Relaxed point defects in Sc9K2NaIn6Se18 (Cmcm)

Each is one defect in a periodic cell, named by the atoms that it adds and removes. Nearby atoms may have rearranged, and its site needn't be the most stable one. Unless it was free, the lattice is the bulk crystal's, which may come from another functional.

Se in place of one Sc atom (In12K4Na2Sc17Se37, charge -1), relaxed in r2SCAN+rVV10:
72
Lattice="-11.7165 0 0 -5.8582 10.1497 0 0 0 -15.0931" pbc="T T T"
Sc -1.978 3.352 -15.003
Sc -9.715 3.402 -14.93
Sc -5.942 3.352 -14.94
Se -5.806 5.721 -13.672
Se -9.836 5.778 -13.684
Se -15.52 9.007 -13.729
Se -13.681 5.691 -13.643
Se -11.734 9.04 -13.64
Se -7.803 9.009 -13.616
Se -11.726 2.222 -13.504
Se -3.947 2.197 -13.482
Se -7.835 2.697 -13.074
In -7.809 5.024 -11.534
In -9.69 1.095 -11.372
In -13.644 7.965 -11.417
In -1.952 1.099 -11.281
Na -5.896 1.157 -11.304
In -3.94 4.542 -11.27
K -11.704 4.575 -11.329
K -5.778 7.959 -11.328
In -9.67 7.846 -11.246
Se -11.722 2.233 -9.104
Se -3.94 2.241 -9.137
Se -7.818 2.262 -9.133
Se -13.706 5.686 -9.064
Se -11.717 9.045 -9.111
Se -5.853 5.647 -9.007
Se -9.789 5.697 -9.003
Se -15.598 9.012 -9.01
Se -7.846 9.016 -9.031
Sc -11.7 0.003 -7.552
Sc -7.798 0.002 -7.551
Sc -9.763 3.379 -7.598
Sc -5.896 3.366 -7.582
Sc -1.968 3.395 -7.61
Sc -3.948 0.008 -7.548
Sc -15.62 6.781 -7.495
Sc -11.757 6.798 -7.519
Sc -7.821 6.763 -7.501
Se -9.735 1.143 -6.09
Se -1.983 1.146 -6.083
Se -11.723 4.517 -6.092
Se -3.927 4.459 -6.099
Se -5.866 1.121 -5.993
Se -7.842 4.481 -6.043
Se -13.667 7.905 -5.97
Se -9.789 7.91 -5.964
Se -5.87 7.927 -5.992
K -11.643 2.189 -3.78
In -3.801 2.286 -3.83
In -9.827 5.588 -3.841
K -5.848 5.582 -3.766
Na -11.753 8.996 -3.799
In -7.831 9.075 -3.818
In -7.81 2.22 -3.687
In -15.56 9.043 -3.717
In -13.684 5.099 -3.541
Se -13.678 7.44 -2.025
Se -9.775 7.929 -1.634
Se -5.855 7.939 -1.59
Se -5.847 1.11 -1.529
Se -1.94 1.147 -1.475
Se -9.674 1.166 -1.383
Se -11.669 4.416 -1.43
Se -3.986 4.38 -1.403
Se -7.823 4.462 -1.444
Sc -15.562 6.765 -0.166
Sc -11.778 6.779 -0.162
Sc -7.824 6.799 -0.089
Sc -11.67 0.007 0.001
Se -7.659 0.015 -0.03
Sc -9.723 10.146 -0.008

Se in place of one Sc atom (In12K4Na2Sc17Se37, charge -3), relaxed in r2SCAN+rVV10:
72
Lattice="-11.7165 0 0 -5.8582 10.1497 0 0 0 -15.0931" pbc="T T T"
Sc -3.935 0.031 -15.004
Sc -9.723 3.312 -15.021
Sc -5.932 3.292 -15.007
Sc -1.966 3.396 -14.958
Sc -4.031 6.742 -14.917
Se -9.841 5.688 -13.678
Se -7.772 9.047 -13.599
Se -11.717 2.225 -13.492
Se -5.967 5.606 -13.52
Se -13.699 5.662 -13.506
Se -15.626 9.042 -13.539
Se -7.812 2.318 -13.401
Se -3.94 2.266 -13.442
Se -11.528 9.01 -13.346
In -9.637 7.847 -11.551
In -7.912 4.576 -11.5
In -13.619 8.005 -11.462
In -9.703 1.08 -11.394
Na -5.884 1.109 -11.34
K -11.665 4.567 -11.288
K -5.904 7.89 -11.266
In -1.946 1.086 -11.219
In -3.942 4.542 -11.233
Se -11.726 2.251 -9.071
Se -7.817 2.27 -9.12
Se -3.953 2.263 -9.127
Se -13.706 5.684 -9.076
Se -11.699 9.057 -9.122
Se -5.906 5.648 -9.018
Se -9.77 5.679 -8.969
Se -15.638 9.047 -9.044
Se -7.838 9.046 -8.978
Sc -7.808 0.004 -7.569
Sc -1.984 3.403 -7.59
Sc -11.743 6.823 -7.551
Sc -11.718 0.018 -7.521
Sc -3.942 0.029 -7.541
Sc -9.759 3.392 -7.546
Sc -5.919 3.396 -7.544
Sc -15.639 6.802 -7.545
Sc -7.843 6.771 -7.479
Se -9.741 1.133 -6.051
Se -1.991 1.157 -6.068
Se -11.745 4.546 -6.089
Se -3.933 4.517 -6.117
Se -13.688 7.915 -6.077
Se -5.873 1.156 -6.028
Se -7.859 4.501 -6.004
Se -9.792 7.943 -5.956
Se -5.867 7.93 -5.977
Na -11.31 9.45 -3.893
K -11.732 2.271 -3.8
K -5.855 5.594 -3.76
In -7.73 9.085 -3.78
In -13.714 5.097 -3.69
In -15.454 9.039 -3.67
In -10.015 5.779 -3.62
In -7.841 2.168 -3.458
In -3.819 2.337 -3.469
Se -12.938 7.575 -2.656
Se -9.856 1.23 -1.52
Se -5.749 1.179 -1.55
Se -7.83 4.486 -1.475
Se -5.865 7.901 -1.51
Se -9.684 7.988 -1.504
Se -1.97 1.179 -1.41
Se -11.741 4.513 -1.363
Se -3.922 4.564 -1.358
Se -13.999 8.54 -0.629
Sc -11.864 6.955 -0.106
Sc -11.659 0.038 -0.016
Sc -7.854 6.789 -0.001

Se in place of one Sc atom (In12K4Na2Sc17Se37, charge -5), loosely relaxed in r2SCAN+rVV10:
72
Lattice="-11.7165 0 0 -5.8582 10.1497 0 0 0 -15.0931" pbc="T T T"
Sc -9.707 3.276 -15.074
Sc -5.917 3.418 -15.055
Sc -2.021 3.396 -15.028
Sc -10.253 10.06 -14.977
Se -9.759 5.628 -13.736
Se -7.883 9.081 -13.745
Se -5.868 5.719 -13.634
Se -13.676 5.752 -13.593
Se -11.749 2.276 -13.514
Se -7.768 2.323 -13.486
Se -4.01 2.253 -13.472
Se -15.886 9.063 -13.479
Se -11.128 8.776 -12.725
In -9.67 1.117 -11.562
In -7.739 4.655 -11.636
In -13.673 8.073 -11.6
In -2.02 1.043 -11.427
In -4.007 4.571 -11.4
In -9.104 7.526 -11.445
Na -5.905 1.115 -11.251
K -11.653 4.635 -11.328
K -5.849 7.891 -11.229
Se -11.748 2.279 -9.118
Se -7.821 2.281 -9.084
Se -3.98 2.273 -9.14
Se -13.722 5.719 -9.094
Se -11.736 9.053 -9.074
Se -9.805 5.714 -8.963
Se -5.915 5.664 -8.989
Se -15.651 9.082 -9.029
Se -7.883 9.058 -8.976
Sc -11.737 0.048 -7.562
Sc -7.814 0.025 -7.559
Sc -9.796 3.406 -7.574
Sc -1.996 3.422 -7.639
Sc -3.988 0.042 -7.539
Sc -5.925 3.399 -7.542
Sc -15.647 6.834 -7.547
Sc -11.78 6.835 -7.53
Sc -7.864 6.793 -7.462
Se -9.777 1.176 -6.093
Se -2.008 1.182 -6.124
Se -11.775 4.547 -6.094
Se -3.929 4.537 -6.125
Se -5.891 1.156 -5.986
Se -7.87 4.518 -6.006
Se -13.707 7.942 -6.035
Se -5.89 7.958 -5.989
Se -9.829 7.949 -5.922
K -11.736 2.165 -3.778
K -5.791 5.606 -3.76
In -3.713 2.237 -3.651
In -9.961 5.641 -3.702
In -15.547 9.05 -3.721
Na -11.745 9.175 -3.723
In -7.854 9.16 -3.698
In -13.76 4.82 -3.585
In -7.893 2.193 -3.484
Se -13.585 7.257 -2.466
Se -5.705 1.421 -1.726
Se -9.755 7.947 -1.6
Se -5.779 7.977 -1.572
Se -9.807 1.154 -1.506
Se -7.842 4.53 -1.538
Se -2.107 1.151 -1.357
Se -11.707 4.481 -1.386
Se -3.927 4.687 -1.277
Sc -15.137 7.268 -0.206
Se -13.026 9.153 -0.076
Sc -11.701 0.057 -0.032
Sc -7.791 6.817 -0.048
Sc -11.748 6.922 -0.036

Se in place of one Sc atom (In12K4Na2Sc17Se37, charge -4, atomic moments summing to 0.6 μB), relaxed in r2SCAN+rVV10:
72
Lattice="-11.7165 0 0 -5.8582 10.1497 0 0 0 -15.0931" pbc="T T T"
Sc -11.681 0.033 -15.088
Sc -9.71 3.274 -15.082
Sc -5.894 3.394 -15.084
Sc -2.001 3.391 -15.029
Sc -10.11 10.095 -15.039
Se -9.755 5.627 -13.719
Se -5.836 5.701 -13.665
Se -7.883 9.054 -13.705
Se -13.668 5.724 -13.586
Se -11.738 2.263 -13.52
Se -7.757 2.329 -13.496
Se -3.989 2.252 -13.495
Se -15.861 9.031 -13.427
Se -11.287 8.877 -12.881
In -7.758 4.629 -11.674
In -9.677 1.118 -11.542
In -13.725 8.002 -11.468
In -2.008 1.073 -11.378
In -3.994 4.568 -11.378
In -9.311 7.624 -11.416
K -11.661 4.603 -11.322
Na -5.896 1.144 -11.244
K -5.948 7.866 -11.241
Se -11.753 2.273 -9.11
Se -7.812 2.279 -9.092
Se -3.97 2.266 -9.132
Se -13.712 5.705 -9.082
Se -11.729 9.051 -9.082
Se -9.799 5.695 -8.973
Se -5.904 5.655 -8.998
Se -15.648 9.072 -9.039
Se -7.888 9.057 -8.982
Sc -7.812 0.027 -7.553
Sc -0.026 0.046 -7.559
Sc -9.783 3.393 -7.58
Sc -1.998 3.41 -7.622
Sc -3.983 0.043 -7.523
Sc -5.914 3.396 -7.543
Sc -15.645 6.822 -7.549
Sc -11.77 6.829 -7.531
Sc -7.861 6.783 -7.482
Se -9.777 1.164 -6.088
Se -2.007 1.17 -6.098
Se -11.761 4.535 -6.098
Se -3.927 4.537 -6.123
Se -5.882 1.162 -5.97
Se -7.864 4.511 -6.014
Se -13.702 7.936 -6.019
Se -5.891 7.949 -6.01
Se -9.818 7.941 -5.931
K -11.75 2.21 -3.765
K -5.804 5.617 -3.767
Na -11.722 9.142 -3.808
In -13.721 5.056 -3.675
In -9.904 5.622 -3.746
In -15.612 9.091 -3.728
In -7.806 9.13 -3.722
In -3.694 2.393 -3.558
In -7.893 2.19 -3.509
Se -13.621 7.443 -2.303
Se -5.675 1.371 -1.79
Se -9.753 7.932 -1.603
Se -9.8 1.128 -1.492
Se -7.834 4.511 -1.534
Se -5.79 7.961 -1.549
Se -2.07 1.125 -1.372
Se -11.716 4.484 -1.417
Se -3.902 4.638 -1.33
Sc -15.247 7.171 -0.131
Se -13.005 9.117 -0.062
Sc -7.795 6.807 -0.049
Sc -11.74 6.887 -0.038

K in place of one Se atom (In12K5Na2Sc18Se35, charge +1), relaxed in r2SCAN+rVV10:
72
Lattice="-11.7165 0 0 -5.8582 10.1497 0 0 0 -15.0931" pbc="T T T"
Sc -1.919 3.266 -15.083
Se -13.54 5.599 -13.69
Se -9.813 5.6 -13.712
Se -15.503 8.918 -13.653
Se -11.676 2.114 -13.587
Se -3.857 2.053 -13.642
Se -5.815 5.491 -13.586
Se -7.869 8.915 -13.645
Se -7.765 2.121 -13.547
In -10.924 8.175 -12.955
K -5.762 0.894 -11.296
In -9.696 0.959 -11.345
In -1.897 0.987 -11.298
Na -7.51 4.293 -11.33
K -11.634 4.406 -11.342
In -3.776 4.391 -11.316
K -5.631 7.802 -11.346
In -8.861 7.164 -11.125
In -13.405 7.8 -10.992
Se -11.651 2.112 -9.077
Se -3.828 2.138 -9.058
Se -7.767 2.165 -9.106
Se -5.796 5.492 -9.086
Se -13.609 5.583 -9.064
Se -9.765 5.514 -8.973
Se -15.491 8.914 -9.031
Se -11.641 8.889 -8.955
Se -7.79 8.955 -9.025
Sc -9.713 3.249 -7.555
Sc -5.796 3.263 -7.57
Sc -1.881 3.252 -7.566
Sc -5.796 10.025 -7.569
Sc -7.763 6.637 -7.54
Sc -3.863 6.65 -7.541
Sc -9.711 10.048 -7.492
Sc -13.58 10.058 -7.525
Sc -11.663 6.67 -7.447
Se -9.679 0.996 -6.051
Se -1.906 1.015 -6.052
Se -7.756 4.375 -6.06
Se -3.825 4.377 -6.067
Se -5.81 7.778 -6.06
Se -5.8 1.027 -5.965
Se -11.685 4.401 -6.014
Se -13.627 7.793 -5.948
Se -9.686 7.783 -5.943
In -13.648 5.494 -3.877
In -9.694 5.475 -3.85
In -15.619 8.891 -3.853
K -11.646 2.076 -3.84
In -7.77 2.166 -3.838
In -3.851 2.159 -3.827
K -5.805 5.511 -3.77
Na -11.677 8.933 -3.815
In -7.722 8.917 -3.808
Se -9.699 7.781 -1.693
Se -5.826 0.97 -1.567
Se -1.883 1.018 -1.566
Se -11.66 4.294 -1.621
Se -13.624 7.851 -1.616
Se -9.703 1.006 -1.531
Se -7.777 4.361 -1.491
Se -3.841 4.368 -1.503
Se -5.807 7.79 -1.51
Sc -11.702 6.544 -0.364
Sc -9.659 10.058 -0.201
Sc -7.762 6.648 -0.062
Sc -13.686 10.083 -0.094
Sc -9.728 3.247 -0.017
Sc -5.8 3.256 -0.007
Sc -3.851 6.641 -0.02
Sc -5.811 10.022 -0.007

K in place of one Se atom (In12K5Na2Sc18Se35, charge +3), loosely relaxed in r2SCAN+rVV10:
72
Lattice="-11.7165 0 0 -5.8582 10.1497 0 0 0 -15.0931" pbc="T T T"
Sc -9.739 3.369 -15.059
Sc -1.978 3.37 -15.042
Se -13.603 5.685 -13.665
Se -9.824 5.689 -13.665
Se -15.527 9.042 -13.658
Se -7.91 9.041 -13.666
Se -3.956 2.087 -13.571
Se -11.716 2.211 -13.585
Se -5.854 5.607 -13.61
Se -7.76 2.102 -13.549
K -11.682 8.978 -13.137
In -9.761 1.103 -11.364
In -1.931 1.12 -11.373
In -7.811 4.575 -11.38
K -5.854 7.947 -11.391
K -11.708 4.52 -11.335
In -3.881 4.554 -11.328
Na -5.867 1.616 -11.037
In -13.806 7.842 -10.837
In -9.593 7.813 -10.833
Se -11.705 9.094 -9.181
Se -11.714 2.233 -9.051
Se -7.825 2.276 -9.093
Se -3.899 2.269 -9.094
Se -5.855 5.641 -9.059
Se -13.69 5.672 -9.037
Se -9.748 5.663 -9.024
Se -15.609 9.014 -9.026
Se -7.816 9.026 -9.025
Sc -7.79 0.025 -7.556
Sc -9.763 3.363 -7.555
Sc -5.859 3.385 -7.556
Sc -1.951 3.363 -7.567
Sc -11.712 0.024 -7.52
Sc -3.92 0.028 -7.545
Sc -11.715 6.814 -7.534
Sc -7.793 6.758 -7.492
Sc -3.917 6.765 -7.488
Se -9.705 1.105 -6.05
Se -1.995 1.116 -6.055
Se -11.719 4.574 -6.071
Se -5.859 1.11 -6.022
Se -7.827 4.482 -6.037
Se -3.882 4.482 -6.037
Se -13.634 7.931 -6.017
Se -9.784 7.925 -6.015
Se -5.856 7.924 -6.002
K -11.705 2.256 -3.952
In -13.696 5.665 -3.888
In -9.759 5.658 -3.887
In -7.761 2.266 -3.85
In -3.965 2.258 -3.842
K -5.862 5.607 -3.752
In -15.609 8.966 -3.839
Na -11.716 9.04 -3.78
In -7.836 8.989 -3.83
Se -9.854 1.187 -1.645
Se -1.836 1.199 -1.642
Se -11.715 4.324 -1.629
Se -5.856 1.006 -1.465
Se -7.827 4.451 -1.49
Se -3.883 4.456 -1.491
Se -13.565 7.938 -1.479
Se -9.833 7.922 -1.514
Se -5.849 7.9 -1.535
Sc -8.07 0.128 -0.265
Sc -3.64 0.124 -0.287
Sc -11.711 6.435 -0.304
Sc -7.82 6.749 -0.052
Sc -5.853 3.351 -0.011
Sc -15.6 6.757 -0.045
Sc -5.853 10.11 -0.006

K in place of one Se atom (In12K5Na2Sc18Se35, charge -1), relaxed in r2SCAN+rVV10:
72
Lattice="-11.7165 0 0 -5.8582 10.1497 0 0 0 -15.0931" pbc="T T T"
Se -15.702 8.845 -13.751
Se -7.721 2.081 -13.73
Se -13.662 5.515 -13.743
Se -5.877 5.48 -13.732
Se -7.92 8.885 -13.682
Se -11.74 2.069 -13.634
Se -3.913 2.139 -13.645
Se -9.811 5.548 -13.65
In -10.307 7.968 -12.106
In -13.819 9.059 -11.666
In -9.389 1.59 -11.353
Na -4.799 4.032 -11.378
K -6.123 7.74 -11.358
K -5.664 1.011 -11.297
K -11.815 4.393 -11.329
In -8.22 4.491 -11.287
In -14.834 6.443 -11.257
In -1.906 0.971 -11.153
Se -11.718 2.087 -9.044
Se -7.735 2.134 -8.963
Se -3.864 2.214 -9.049
Se -9.764 5.533 -9.031
Se -5.839 5.489 -8.959
Se -15.635 8.848 -8.995
Se -11.73 8.889 -9.022
Se -7.879 8.91 -9.024
Se -13.646 5.521 -8.931
Sc -9.748 3.26 -7.562
Sc -9.802 10.046 -7.561
Sc -5.882 9.999 -7.56
Sc -5.834 3.269 -7.47
Sc -1.913 3.256 -7.519
Sc -7.813 6.639 -7.546
Sc -11.69 6.682 -7.523
Sc -3.911 6.656 -7.457
Sc -13.656 9.994 -7.539
Se -9.754 0.981 -6.042
Se -1.992 0.989 -6.043
Se -11.683 4.409 -6.03
Se -7.85 4.376 -6.012
Se -3.861 4.352 -5.959
Se -9.774 7.791 -5.979
Se -5.889 7.788 -5.985
Se -5.869 0.975 -5.95
Se -13.64 7.785 -5.932
In -7.842 2.125 -3.869
In -15.642 8.889 -3.881
K -11.742 2.119 -3.837
In -3.94 2.065 -3.844
In -13.643 5.516 -3.838
In -9.785 5.533 -3.811
K -5.897 5.495 -3.783
Na -11.721 8.898 -3.791
In -7.877 8.908 -3.841
Se -5.89 0.913 -1.588
Se -9.799 0.994 -1.568
Se -1.989 0.994 -1.577
Se -3.874 4.344 -1.618
Se -11.689 4.352 -1.566
Se -7.87 4.358 -1.567
Se -13.63 7.791 -1.596
Se -9.824 7.794 -1.594
Se -5.904 7.783 -1.605
Sc -11.75 6.558 -0.163
Sc -5.853 3.249 -0.118
Sc -7.829 6.629 -0.097
Sc -3.939 6.611 -0.141
Sc -13.787 10.049 -0.14
Sc -5.93 10.019 -0.067
Sc -9.738 10.081 -0.12
Sc -9.764 3.232 -0.01
Sc -1.958 3.239 -0.017

K in place of one Se atom (In12K5Na2Sc18Se35, charge -3), relaxed in r2SCAN+rVV10:
72
Lattice="-11.7165 0 0 -5.8582 10.1497 0 0 0 -15.0931" pbc="T T T"
Sc -11.513 6.828 -15.086
Se -7.581 2.141 -13.765
Se -5.76 5.668 -13.792
Se -7.74 9.064 -13.789
Se -3.839 2.302 -13.748
Se -11.613 2.358 -13.718
Se -13.535 5.781 -13.657
Se -15.559 9.073 -13.742
Se -9.527 5.708 -13.598
In -10.321 8.783 -12.663
In -5.544 3.982 -11.415
K -13.518 8.828 -11.431
In -2.265 0.641 -11.343
In -10.713 1.015 -11.33
In -8.474 3.406 -11.327
K -11.647 4.666 -11.32
In -3.503 6.018 -11.254
K -6.324 7.708 -11.332
Na -5.453 1.057 -10.769
Se -13.548 5.689 -8.953
Se -9.592 5.702 -9.013
Se -7.614 2.189 -8.871
Se -11.599 2.347 -8.93
Se -3.779 2.316 -8.904
Se -5.755 5.658 -8.88
Se -15.527 9.038 -8.938
Se -11.582 9.069 -8.929
Se -7.725 9.09 -8.9
Sc -11.592 0.052 -7.494
Sc -13.546 3.434 -7.468
Sc -9.605 3.454 -7.534
Sc -15.498 6.828 -7.451
Sc -11.541 6.809 -7.539
Sc -7.74 6.813 -7.479
Sc -3.795 0.053 -7.443
Sc -5.718 3.389 -7.408
Sc -13.564 10.109 -7.436
Se -9.642 1.171 -5.963
Se -1.836 1.187 -5.952
Se -11.567 4.589 -6.018
Se -7.713 4.556 -5.967
Se -5.75 7.975 -5.964
Se -5.752 1.113 -5.864
Se -3.743 4.563 -5.929
Se -13.503 7.894 -5.897
Se -9.671 7.942 -5.896
In -7.727 2.32 -3.864
In -15.503 9.069 -3.852
In -3.797 2.31 -3.814
K -11.589 2.403 -3.798
In -13.506 5.698 -3.75
In -9.694 5.698 -3.765
K -5.755 5.698 -3.777
Na -11.607 9.041 -3.781
In -7.704 9.106 -3.805
Se -5.79 1.09 -1.685
Se -9.685 7.958 -1.667
Se -9.674 1.215 -1.636
Se -1.81 1.252 -1.627
Se -7.725 4.531 -1.618
Se -3.74 4.592 -1.63
Se -13.45 7.936 -1.585
Se -5.752 7.984 -1.61
Se -11.565 4.624 -1.496
Sc -3.75 0.139 -0.264
Sc -7.85 0.06 -0.223
Sc -5.722 3.385 -0.166
Sc -7.727 6.784 -0.156
Sc -11.617 0.093 -0.126
Sc -15.502 6.843 -0.106
Sc -13.593 3.486 -0.029
Sc -9.61 3.456 -0.025

K in place of one Se atom (In12K5Na2Sc18Se35, charge +2, atomic moments summing to 0.5 μB), loosely relaxed in r2SCAN+rVV10:
72
Lattice="-11.7165 0 0 -5.8582 10.1497 0 0 0 -15.0931" pbc="T T T"
Sc -9.751 3.361 -15.068
Sc -1.964 3.364 -15.044
Se -13.612 5.668 -13.668
Se -9.797 5.668 -13.658
Se -15.524 9.022 -13.658
Se -7.897 9.02 -13.653
Se -3.946 2.094 -13.568
Se -11.711 2.205 -13.57
Se -5.85 5.604 -13.622
Se -7.739 2.089 -13.548
K -11.722 9.271 -12.855
In -7.846 4.669 -11.489
In -3.875 4.657 -11.356
K -5.846 7.96 -11.386
In -9.737 1.11 -11.341
In -1.952 1.118 -11.338
K -11.714 4.528 -11.326
Na -5.874 1.882 -11.086
In -9.504 7.702 -10.96
In -13.9 7.728 -10.916
Se -11.715 9.059 -9.196
Se -11.713 2.224 -9.058
Se -7.831 2.271 -9.084
Se -3.898 2.267 -9.094
Se -13.682 5.649 -9.001
Se -9.761 5.647 -9.003
Se -5.853 5.638 -9.048
Se -15.612 9.007 -9.018
Se -7.823 9.014 -9.03
Sc -7.779 0.01 -7.576
Sc -3.934 0.008 -7.57
Sc -1.95 3.347 -7.555
Sc -5.861 3.38 -7.557
Sc -0.004 0.007 -7.529
Sc -9.764 3.356 -7.549
Sc -11.712 6.815 -7.534
Sc -7.803 6.754 -7.498
Sc -3.919 6.76 -7.483
Se -9.712 1.096 -6.06
Se -2 1.102 -6.068
Se -11.721 4.556 -6.067
Se -5.857 1.103 -6.029
Se -7.824 4.478 -6.036
Se -3.887 4.471 -6.032
Se -13.639 7.922 -6.004
Se -9.783 7.918 -6.008
Se -5.863 7.911 -6
K -11.717 2.251 -3.922
In -7.776 2.253 -3.862
In -13.682 5.646 -3.885
In -15.621 8.984 -3.851
In -3.948 2.238 -3.834
In -9.761 5.636 -3.85
K -5.858 5.599 -3.75
Na -11.71 9.032 -3.816
In -7.831 8.996 -3.819
Se -9.847 1.172 -1.621
Se -1.854 1.168 -1.612
Se -11.703 4.376 -1.591
Se -9.805 7.898 -1.57
Se -5.85 1.006 -1.5
Se -7.817 4.443 -1.49
Se -3.88 4.448 -1.493
Se -13.58 7.912 -1.538
Se -5.845 7.891 -1.537
Sc -8.036 0.087 -0.274
Sc -3.676 0.078 -0.265
Sc -11.705 6.522 -0.255
Sc -15.589 6.759 -0.055
Sc -7.819 6.751 -0.058
Sc -5.846 3.33 -0.021
Sc -5.85 10.108 -0.002

K in place of one Se atom (In12K5Na2Sc18Se35, charge -2, atomic moments summing to 0.6 μB), relaxed in r2SCAN+rVV10:
72
Lattice="-11.7165 0 0 -5.8582 10.1497 0 0 0 -15.0931" pbc="T T T"
Sc -9.621 3.457 -15.069
Se -5.764 5.666 -13.78
Se -7.746 9.069 -13.784
Se -7.572 2.103 -13.708
Se -11.63 2.346 -13.696
Se -3.837 2.26 -13.738
Se -15.545 9.064 -13.735
Se -13.541 5.762 -13.643
Se -9.555 5.75 -13.563
In -10.397 8.976 -12.795
In -5.553 4.019 -11.42
K -13.505 8.782 -11.418
In -2.225 0.726 -11.339
In -10.594 1.086 -11.319
In -8.463 3.481 -11.323
K -11.674 4.646 -11.314
K -6.284 7.755 -11.337
In -3.491 5.997 -11.248
Na -5.479 1.073 -10.757
Se -13.549 5.688 -8.955
Se -9.606 5.704 -9.03
Se -7.616 2.184 -8.897
Se -11.612 2.338 -8.936
Se -3.773 2.302 -8.919
Se -5.757 5.663 -8.887
Se -15.523 9.032 -8.948
Se -11.581 9.063 -8.917
Se -7.74 9.092 -8.919
Sc -11.594 0.043 -7.508
Sc -13.545 3.427 -7.466
Sc -9.614 3.449 -7.549
Sc -15.498 6.828 -7.454
Sc -11.544 6.805 -7.532
Sc -7.746 6.814 -7.498
Sc -3.792 0.046 -7.437
Sc -5.722 3.388 -7.424
Sc -13.569 10.108 -7.439
Se -9.639 1.166 -5.978
Se -1.832 1.178 -5.954
Se -7.713 4.548 -5.992
Se -11.57 4.582 -6.027
Se -5.755 7.964 -5.976
Se -5.755 1.116 -5.874
Se -3.753 4.556 -5.946
Se -13.514 7.891 -5.891
Se -9.663 7.929 -5.891
In -7.734 2.325 -3.864
In -15.52 9.075 -3.859
In -3.788 2.309 -3.823
K -11.564 2.398 -3.802
In -13.514 5.676 -3.751
In -9.687 5.665 -3.773
K -5.77 5.682 -3.769
Na -11.61 9.034 -3.792
In -7.688 9.105 -3.809
Se -5.802 1.097 -1.698
Se -9.68 7.93 -1.68
Se -9.667 1.231 -1.608
Se -1.778 1.26 -1.641
Se -7.732 4.512 -1.565
Se -3.757 4.572 -1.599
Se -13.456 7.93 -1.572
Se -5.753 7.972 -1.586
Se -11.558 4.602 -1.486
Sc -3.734 0.133 -0.325
Sc -7.849 0.055 -0.221
Sc -11.618 0.087 -0.105
Sc -5.724 3.364 -0.138
Sc -15.496 6.831 -0.097
Sc -7.735 6.783 -0.133
Sc -13.585 3.473 -0.025
Sc -11.524 6.804 -0.005

K in place of one Sc atom (In12K5Na2Sc17Se36, charge -2), loosely relaxed in r2SCAN+rVV10:
72
Lattice="-11.7165 0 0 -5.8582 10.1497 0 0 0 -15.0931" pbc="T T T"
Sc -11.713 0.001 -15.08
Sc -9.735 3.398 -15.063
Sc -13.656 10.143 -15.056
Se -11.726 2.245 -13.597
Se -3.941 2.234 -13.58
Se -13.683 5.656 -13.64
Se -15.604 9.018 -13.566
Se -7.784 2.245 -13.491
Se -9.938 5.55 -13.493
Se -5.675 5.52 -13.495
Se -11.698 9.037 -13.508
Se -7.831 9.243 -13.468
In -3.847 4.461 -11.46
In -7.799 4.583 -11.465
In -9.705 7.835 -11.465
In -1.967 1.205 -11.428
In -9.764 1.119 -11.299
Na -5.827 1.123 -11.29
K -11.833 4.466 -11.26
In -13.648 7.876 -11.284
K -5.876 7.866 -11.327
Se -3.933 2.236 -9.07
Se -7.785 2.252 -9.136
Se -9.739 5.653 -9.05
Se -15.598 9.012 -9.06
Se -11.703 9.036 -9.14
Se -7.821 9.032 -9.057
Se -11.712 2.23 -9.04
Se -5.83 5.618 -9.027
Se -13.693 5.668 -8.999
Sc -7.79 0.002 -7.581
Sc -9.745 3.385 -7.574
Sc -1.961 3.367 -7.553
Sc -11.691 6.781 -7.556
Sc -9.762 10.138 -7.562
Sc -5.86 3.366 -7.548
Sc -15.621 6.776 -7.5
Sc -7.8 6.766 -7.53
Sc -5.861 10.139 -7.547
Se -9.736 1.122 -6.113
Se -11.708 4.529 -6.052
Se -5.851 1.094 -6.022
Se -1.972 1.115 -6.042
Se -7.818 4.476 -6.042
Se -3.886 4.48 -6.017
Se -13.625 7.912 -6.022
Se -9.765 7.905 -6.011
Se -5.843 7.924 -6.001
K -11.672 2.236 -3.795
In -3.933 2.203 -3.789
K -5.884 5.643 -3.763
In -13.63 5.678 -3.783
Na -11.808 9.096 -3.846
In -7.827 2.125 -3.655
In -9.776 5.689 -3.661
In -15.501 9.114 -3.664
In -7.864 9.003 -3.645
Se -10.034 8.063 -1.753
Se -5.635 8.057 -1.676
Se -7.829 4.25 -1.642
Se -5.865 1.11 -1.51
Se -1.963 1.126 -1.517
Se -11.704 4.525 -1.519
Se -3.879 4.49 -1.533
Se -13.646 7.921 -1.508
Se -9.742 1.131 -1.439
K -7.823 6.799 -0.102
Sc -5.868 3.378 -0.011
Sc -1.96 3.381 -0.002
Sc -15.615 6.78 -0.035
Sc -11.69 6.783 -0.009
Sc -9.755 10.136 -0.004
